Relaxed surfaces of Hf3CuGa3 (C2/m)

Miller indices refer to the conventional cell with roughly a = 10.0 Å, b = 4.0 Å, c = 13.1 Å, beta = 109.2°. A slab's termination, or an adsorbate's site, needn't be the most stable one. Unless it was free, the lattice is the bulk crystal's, which may come from another functional.

A (20-1) slab (6 Cu, 18 Ga and 18 Hf atoms), relaxed in r2SCAN:
42
Lattice="3.9641 0 0 1.9821 12.3159 0 0 0 28.2535" pbc="T T F"
Ga 3.964 5.722 7.815
Hf 1.982 7.621 7.835
Hf 1.982 11.385 7.896
Ga 1.982 0.975 8.147
Hf 3.964 2.889 8.08
Ga 3.964 9.5 8.135
Cu 1.982 4.804 8.694
Cu 3.964 7.565 9.69
Ga 3.964 11.373 9.916
Ga 1.982 2.752 10.053
Hf 1.982 9.524 10.43
Hf 3.964 0.877 10.58
Ga 1.982 6.631 10.556
Hf 3.964 4.51 10.775
Hf 3.964 7.501 12.516
Ga 1.982 5.399 12.745
Hf 3.964 11.144 12.661
Hf 1.982 2.552 12.83
Ga 1.982 9.249 13.244
Ga 3.964 0.674 13.335
Cu 3.964 4.569 13.706
Cu 1.982 7.2 14.548
Ga 1.982 11.095 14.918
Ga 3.964 2.52 15.01
Hf 3.964 9.217 15.423
Ga 3.964 6.37 15.509
Hf 1.982 0.625 15.593
Hf 1.982 4.268 15.737
Hf 1.982 7.259 17.479
Ga 3.964 5.138 17.697
Hf 1.982 10.892 17.673
Hf 3.964 2.245 17.824
Ga 3.964 9.017 18.201
Ga 1.982 0.396 18.338
Cu 1.982 4.204 18.563
Cu 3.964 6.965 19.559
Ga 1.982 2.269 20.118
Ga 3.964 10.794 20.106
Hf 1.982 8.88 20.174
Hf 3.964 0.384 20.358
Hf 3.964 4.149 20.419
Ga 1.982 6.047 20.439

A (20-1) slab with Cu3Ga3Hf beyond the crystal's formula (8 Cu, 18 Ga and 16 Hf atoms), relaxed in r2SCAN:
42
Lattice="3.9641 0 0 1.9821 12.3159 0 0 0 28.2535" pbc="T T F"
Ga 3.964 5.607 7.78
Hf 1.982 7.588 7.841
Hf 1.982 11.474 7.856
Ga 1.982 1.11 8.113
Ga 3.964 9.517 8.075
Cu 3.964 2.772 8.562
Cu 1.982 4.707 8.686
Cu 3.964 7.55 9.657
Ga 3.964 11.396 9.865
Ga 1.982 2.742 10.124
Hf 1.982 9.517 10.401
Ga 1.982 6.607 10.54
Hf 3.964 0.815 10.614
Hf 3.964 4.532 10.809
Hf 3.965 7.516 12.498
Hf 3.964 11.133 12.632
Ga 1.982 5.43 12.775
Hf 1.982 2.556 12.858
Ga 1.982 9.25 13.221
Ga 3.964 0.674 13.344
Cu 3.964 4.542 13.695
Cu 1.982 7.227 14.559
Ga 1.982 11.095 14.909
Ga 3.964 2.519 15.033
Hf 3.964 9.213 15.396
Ga 3.964 6.339 15.479
Hf 1.982 0.636 15.621
Hf 1.982 4.253 15.755
Hf 1.982 7.237 17.444
Hf 1.982 10.954 17.639
Ga 3.964 5.162 17.714
Hf 3.964 2.252 17.852
Ga 3.964 9.027 18.129
Ga 1.982 0.373 18.389
Cu 1.982 4.219 18.597
Cu 3.964 7.063 19.568
Cu 1.982 8.997 19.692
Ga 3.964 10.659 20.141
Ga 1.982 2.252 20.179
Hf 3.964 0.295 20.398
Hf 3.964 4.181 20.413
Ga 1.982 6.162 20.474

A (20-1) slab with Cu3Ga3Hf beyond the crystal's formula (8 Cu, 18 Ga and 16 Hf atoms), relaxed in r2SCAN:
42
Lattice="3.9641 0 0 1.9821 12.3159 0 0 0 28.2535" pbc="T T F"
Hf 1.983 11.337 7.852
Hf 3.964 2.953 8.036
Ga 3.965 5.959 8.044
Ga 3.965 9.389 7.982
Ga 1.983 0.98 8.1
Cu 1.982 7.754 8.194
Cu 1.983 4.823 8.637
Cu 3.965 7.683 9.785
Ga 3.964 11.346 9.873
Ga 1.982 2.743 10.008
Hf 1.983 9.54 10.446
Ga 1.983 6.577 10.531
Hf 3.964 0.895 10.568
Hf 3.964 4.449 10.836
Hf 3.965 7.507 12.492
Ga 1.982 5.388 12.749
Hf 3.964 11.177 12.676
Hf 1.982 2.54 12.795
Ga 1.982 9.259 13.241
Ga 3.964 0.682 13.335
Cu 3.964 4.574 13.734
Cu 1.982 7.195 14.52
Ga 1.982 11.087 14.918
Ga 3.964 2.51 15.012
Ga 3.964 6.381 15.505
Hf 3.964 9.229 15.459
Hf 1.982 0.592 15.578
Hf 1.982 4.262 15.762
Hf 1.982 7.32 17.417
Ga 3.963 5.192 17.723
Hf 1.982 10.874 17.686
Hf 3.964 2.229 17.807
Ga 3.964 9.026 18.245
Ga 1.982 0.423 18.38
Cu 1.982 4.086 18.468
Cu 3.963 6.946 19.616
Cu 3.964 4.015 20.059
Ga 1.981 5.81 20.209
Hf 1.982 8.816 20.217
Ga 3.963 10.789 20.154
Ga 1.981 2.38 20.271
Hf 3.963 0.432 20.401

A (20-1) slab with Ga2 beyond the crystal's formula (4 Cu, 14 Ga and 12 Hf atoms), relaxed in r2SCAN:
30
Lattice="3.9641 0 0 1.9821 12.3159 0 0 0 26.6599" pbc="T T F"
Ga 1.982 3.798 8.195
Ga 3.964 5.216 9.11
Hf 3.964 2.307 9.52
Hf 1.982 7.114 9.554
Hf 1.982 10.835 9.625
Ga 1.982 0.392 9.843
Ga 3.964 8.973 9.896
Cu 1.982 4.452 10.53
Cu 3.964 7.003 11.388
Ga 1.982 2.26 11.623
Ga 3.964 10.859 11.652
Hf 1.982 9.003 12.198
Hf 3.964 0.392 12.252
Ga 1.982 6.146 12.294
Hf 3.964 4.025 12.382
Hf 3.964 6.924 14.277
Ga 1.982 4.803 14.366
Hf 3.964 10.557 14.408
Hf 1.982 1.946 14.462
Ga 3.964 0.089 15.008
Ga 1.982 8.688 15.037
Cu 3.964 3.946 15.272
Cu 1.982 6.497 16.13
Ga 3.964 1.976 16.764
Ga 1.982 10.557 16.816
Hf 1.982 0.113 17.035
Hf 1.982 3.835 17.106
Hf 3.964 8.641 17.14
Ga 3.964 5.733 17.55
Ga 1.982 7.151 18.465

A (20-1) slab with Ga8Hf6 beyond the crystal's formula (10 Cu, 38 Ga and 36 Hf atoms), relaxed in r2SCAN:
84
Lattice="7.9282 0 0 1.9821 12.3159 0 0 0 29.1209" pbc="T T F"
Ga 5.942 7.293 7.573
Ga 1.984 10.751 7.711
Ga 5.937 11.454 7.712
Ga 7.892 2.502 7.866
Cu 1.983 8.107 7.906
Ga 3.979 2.165 7.961
Ga 3.802 6.321 8.289
Ga 8.078 6.343 8.318
Hf 4.277 9.361 8.414
Hf 7.613 9.366 8.409
Hf 1.754 0.525 8.576
Hf 6.168 0.488 8.566
Hf 5.876 4.218 8.717
Hf 2.043 4.058 8.823
Hf 1.973 7.179 10.391
Hf 5.953 7.233 10.506
Ga 3.964 5.147 10.631
Ga 7.925 5.117 10.594
Hf 1.984 10.918 10.574
Hf 5.944 10.87 10.621
Hf 7.922 2.249 10.706
Hf 3.966 2.301 10.771
Ga 3.934 8.97 11.186
Ga 7.957 8.974 11.183
Ga 1.988 0.406 11.311
Ga 5.938 0.412 11.306
Cu 1.976 4.302 11.645
Cu 5.947 4.308 11.632
Cu 3.954 6.911 12.47
Cu 7.94 6.896 12.455
Ga 3.954 10.809 12.875
Ga 7.938 10.818 12.863
Ga 1.979 2.255 12.962
Ga 5.949 2.265 12.959
Ga 5.948 6.086 13.433
Hf 1.976 8.916 13.35
Hf 5.953 8.933 13.366
Hf 3.964 0.353 13.506
Hf 7.929 0.362 13.541
Ga 1.981 6.071 13.455
Hf 3.958 3.994 13.726
Hf 7.935 3.993 13.722
Hf 3.971 6.954 15.395
Hf 7.922 6.956 15.399
Hf 3.964 10.596 15.615
Hf 7.928 10.587 15.58
Ga 1.98 4.862 15.688
Ga 5.947 4.878 15.666
Hf 1.975 2.015 15.755
Hf 5.952 2.033 15.771
Ga 3.974 0.14 16.246
Ga 1.98 8.684 16.162
Ga 5.949 8.694 16.158
Ga 7.918 0.131 16.258
Cu 3.974 4.038 16.65
Cu 7.917 4.053 16.666
Cu 1.981 6.64 17.489
Cu 5.952 6.646 17.476
Ga 1.99 10.537 17.815
Ga 5.94 10.543 17.81
Ga 3.994 1.979 17.935
Ga 7.899 1.975 17.938
Hf 3.962 8.648 18.35
Hf 7.934 8.7 18.414
Hf 5.944 0.03 18.547
Hf 1.984 0.079 18.5
Ga 3.965 5.801 18.49
Ga 7.932 5.832 18.527
Hf 1.976 3.715 18.615
Hf 5.955 3.77 18.729
Hf 5.885 6.89 20.298
Hf 2.052 6.73 20.404
Hf 6.175 10.424 20.545
Hf 1.76 10.461 20.555
Hf 0.316 1.583 20.712
Hf 3.651 1.587 20.707
Ga 4.126 4.627 20.832
Ga 7.779 4.606 20.803
Cu 5.945 2.842 21.215
Ga 3.949 8.783 21.16
Ga 7.964 8.446 21.255
Ga 5.944 0.198 21.41
Ga 3.973 11.81 21.409
Ga 1.986 3.656 21.548

A (20-1) slab with Ga8Hf6 beyond the crystal's formula (4 Cu, 20 Ga and 18 Hf atoms), relaxed in r2SCAN:
42
Lattice="3.9641 0 0 1.9821 12.3159 0 0 0 29.1209" pbc="T T F"
Ga 1.982 7.608 7.65
Ga 1.982 11.19 7.786
Ga 3.964 2.419 7.945
Ga 3.964 6.213 8.302
Hf 3.964 9.331 8.387
Hf 1.982 0.611 8.563
Hf 1.982 4.156 8.822
Hf 1.982 7.171 10.469
Hf 1.982 10.882 10.566
Hf 3.964 2.283 10.74
Ga 3.964 5.132 10.68
Ga 3.964 8.964 11.164
Ga 1.982 0.404 11.304
Cu 1.982 4.284 11.673
Cu 3.964 6.925 12.482
Ga 3.964 10.808 12.853
Ga 1.982 2.236 12.975
Hf 1.982 8.932 13.346
Ga 1.982 6.081 13.446
Hf 3.964 0.343 13.53
Hf 3.964 3.988 13.716
Hf 3.964 6.961 15.405
Hf 3.964 10.606 15.591
Ga 1.982 4.868 15.675
Hf 1.982 2.017 15.775
Ga 1.982 8.713 16.145
Ga 3.964 0.141 16.268
Cu 3.964 4.024 16.639
Cu 1.982 6.665 17.448
Ga 1.982 10.544 17.817
Ga 3.964 1.985 17.957
Ga 3.964 5.817 18.44
Hf 3.964 8.665 18.381
Hf 1.982 0.066 18.555
Hf 1.982 3.777 18.652
Hf 1.982 6.792 20.299
Hf 1.982 10.338 20.558
Hf 3.964 1.618 20.734
Ga 3.964 4.736 20.819
Ga 3.964 8.53 21.176
Ga 3.964 12.075 21.334
Ga 1.982 3.341 21.47

A (20-1) slab with Cu8Ga6 beyond the crystal's formula (18 Cu, 36 Ga and 30 Hf atoms), relaxed in r2SCAN:
84
Lattice="3.9641 0 0 0 24.6319 0 0 0 28.2535" pbc="T T F"
Hf 1.982 7.721 7.81
Ga 0 5.769 7.912
Ga 1.982 18.352 7.936
Hf 0 23.591 7.866
Ga 0 9.636 8.041
Ga 1.982 21.642 8.013
Ga 1.982 0.912 8.141
Hf 0 2.858 8.079
Ga 0 13.232 8.184
Cu 0 19.991 8.204
Cu 1.982 11.359 8.32
Cu 1.982 15.489 8.518
Cu 1.982 4.769 8.687
Cu 0 17.273 8.694
Cu 0 7.66 9.725
Cu 1.982 19.971 9.841
Ga 0 11.391 9.949
Ga 1.982 23.612 9.892
Ga 1.982 2.697 10.04
Ga 0 15.126 9.973
Hf 1.982 9.522 10.401
Ga 1.982 6.612 10.511
Hf 1.982 13.246 10.503
Hf 0 21.831 10.465
Hf 0 0.833 10.607
Ga 0 18.928 10.602
Hf 0 4.458 10.791
Hf 1.982 16.838 10.859
Hf 0 7.46 12.519
Hf 1.982 19.833 12.549
Ga 1.982 5.375 12.717
Hf 0 11.145 12.651
Hf 1.982 23.492 12.694
Hf 1.982 2.533 12.833
Hf 0 14.884 12.774
Ga 0 17.737 12.8
Ga 1.982 9.231 13.217
Ga 1.982 13.001 13.267
Ga 0 21.598 13.272
Ga 0 0.677 13.375
Cu 0 4.587 13.726
Cu 1.982 16.85 13.701
Cu 1.982 7.182 14.528
Cu 0 19.551 14.552
Ga 1.982 11.092 14.878
Ga 0 2.538 15.037
Ga 1.982 14.803 14.982
Ga 0 23.4 14.987
Hf 0 9.236 15.421
Ga 0 6.394 15.536
Ga 1.982 18.664 15.453
Hf 1.982 21.517 15.479
Hf 1.982 0.624 15.603
Hf 0 12.909 15.56
Hf 1.982 4.309 15.734
Hf 0 16.568 15.704
Hf 0 19.562 17.394
Hf 1.982 7.311 17.462
Hf 1.982 10.936 17.646
Ga 0 5.157 17.742
Ga 1.982 17.473 17.651
Hf 1.982 14.57 17.789
Hf 0 23.155 17.751
Hf 0 2.247 17.853
Ga 0 9.072 18.214
Ga 1.982 0.378 18.305
Ga 1.982 21.275 18.28
Ga 0 12.789 18.362
Cu 0 16.43 18.413
Cu 1.982 4.109 18.529
Cu 0 7 19.567
Cu 1.982 19.128 19.559
Cu 0 20.911 19.736
Cu 0 0.41 19.934
Cu 1.982 16.41 20.049
Ga 0 10.857 20.113
Ga 1.982 23.169 20.069
Ga 1.982 2.133 20.212
Hf 1.982 8.911 20.174
Ga 0 14.758 20.24
Ga 1.982 6 20.341
Ga 0 18.049 20.317
Hf 0 4.048 20.443
Hf 1.982 12.81 20.387

A (20-1) slab with Cu3GaHf3 beyond the crystal's formula (8 Cu, 16 Ga and 18 Hf atoms), relaxed in r2SCAN:
42
Lattice="3.9641 0 0 1.9821 12.3159 0 0 0 28.2535" pbc="T T F"
Ga 3.964 5.703 7.834
Hf 1.982 7.636 7.83
Hf 1.982 11.57 7.865
Hf 3.964 2.731 8.036
Ga 3.964 9.542 8.091
Cu 1.982 0.979 8.318
Cu 1.981 4.773 8.687
Cu 3.964 7.603 9.695
Ga 3.963 11.388 9.883
Ga 1.982 2.74 10.043
Hf 1.981 9.528 10.416
Ga 1.982 6.621 10.531
Hf 3.964 0.876 10.602
Hf 3.964 4.502 10.778
Hf 3.964 7.491 12.514
Hf 3.964 11.153 12.644
Ga 1.982 5.402 12.737
Hf 1.982 2.548 12.839
Ga 1.982 9.245 13.226
Ga 3.964 0.68 13.348
Cu 3.964 4.567 13.705
Cu 1.982 7.202 14.549
Ga 1.982 11.089 14.905
Ga 3.965 2.524 15.027
Hf 3.965 9.221 15.414
Ga 3.964 6.367 15.517
Hf 1.982 0.616 15.609
Hf 1.982 4.278 15.739
Hf 1.982 7.267 17.476
Ga 3.964 5.148 17.722
Hf 1.983 10.893 17.651
Hf 3.965 2.241 17.837
Ga 3.964 9.029 18.211
Ga 1.983 0.381 18.37
Cu 1.982 4.166 18.559
Cu 3.965 6.996 19.567
Cu 3.965 10.79 19.935
Ga 1.983 2.227 20.163
Hf 1.982 9.038 20.218
Hf 3.965 0.199 20.389
Hf 3.965 4.133 20.424
Ga 1.983 6.066 20.419

A (20-1) slab with Cu6Ga6Hf2 beyond the crystal's formula (10 Cu, 18 Ga and 14 Hf atoms), relaxed in r2SCAN:
42
Lattice="3.9641 0 0 1.9821 12.3159 0 0 0 28.2535" pbc="T T F"
Hf 1.981 11.386 7.792
Ga 1.981 1.004 8.036
Ga 3.963 6.134 8.037
Ga 3.964 9.401 7.964
Cu 1.982 7.795 8.202
Cu 3.964 2.517 8.512
Cu 1.981 4.913 8.703
Ga 3.963 11.362 9.82
Cu 3.964 7.782 9.884
Ga 1.981 2.768 9.971
Hf 1.982 9.569 10.443
Ga 1.982 6.616 10.543
Hf 3.962 0.815 10.609
Hf 3.964 4.475 10.823
Hf 3.964 7.479 12.541
Hf 3.964 11.177 12.655
Hf 1.982 2.529 12.772
Ga 1.982 5.399 12.764
Ga 1.982 9.26 13.242
Ga 3.964 0.685 13.346
Cu 3.964 4.541 13.704
Cu 1.982 7.228 14.549
Ga 1.982 11.084 14.907
Ga 3.964 2.509 15.012
Ga 3.964 6.37 15.49
Hf 3.964 9.24 15.482
Hf 1.982 0.592 15.599
Hf 1.982 4.29 15.712
Hf 1.983 7.294 17.43
Hf 1.984 10.954 17.644
Ga 3.964 5.153 17.71
Hf 3.965 2.2 17.811
Ga 3.965 9.001 18.283
Ga 1.983 0.407 18.434
Cu 1.982 3.987 18.37
Cu 3.965 6.856 19.551
Cu 1.983 9.252 19.742
Cu 3.965 3.974 20.052
Ga 1.983 5.635 20.216
Ga 3.965 10.765 20.217
Ga 1.983 2.368 20.289
Hf 3.965 0.383 20.461

A (20-1) slab with Cu2Ga10Hf2 beyond the crystal's formula (6 Cu, 22 Ga and 14 Hf atoms), relaxed in r2SCAN:
42
Lattice="3.9641 0 0 1.9821 12.3159 0 0 0 28.2535" pbc="T T F"
Ga 3.964 5.706 7.691
Hf 1.982 7.646 7.786
Ga 1.982 1.082 7.879
Ga 1.982 11.402 8.018
Ga 3.964 9.505 8.099
Ga 3.964 2.981 8.291
Cu 1.982 4.84 8.71
Cu 3.964 7.58 9.716
Ga 3.964 11.432 9.916
Ga 1.982 2.74 10.113
Hf 1.982 9.527 10.385
Hf 3.964 0.889 10.619
Ga 1.982 6.631 10.551
Hf 3.964 4.536 10.809
Hf 3.964 7.49 12.534
Hf 3.964 11.155 12.654
Ga 1.982 5.4 12.76
Hf 1.982 2.552 12.86
Ga 1.982 9.249 13.208
Ga 3.964 0.681 13.345
Cu 3.964 4.558 13.714
Cu 1.982 7.211 14.539
Ga 1.982 11.088 14.908
Ga 3.964 2.52 15.045
Hf 3.964 9.217 15.394
Ga 3.964 6.369 15.493
Hf 1.982 0.614 15.6
Hf 1.982 4.279 15.72
Hf 1.982 7.233 17.444
Hf 1.982 10.88 17.635
Ga 3.964 5.138 17.702
Hf 3.964 2.242 17.868
Ga 3.964 9.029 18.141
Ga 1.982 0.337 18.338
Cu 1.982 4.189 18.537
Cu 3.964 6.929 19.543
Ga 1.982 8.788 19.962
Ga 3.964 0.367 20.235
Ga 1.982 2.264 20.155
Ga 3.964 10.687 20.375
Hf 3.964 4.123 20.468
Ga 1.982 6.063 20.562
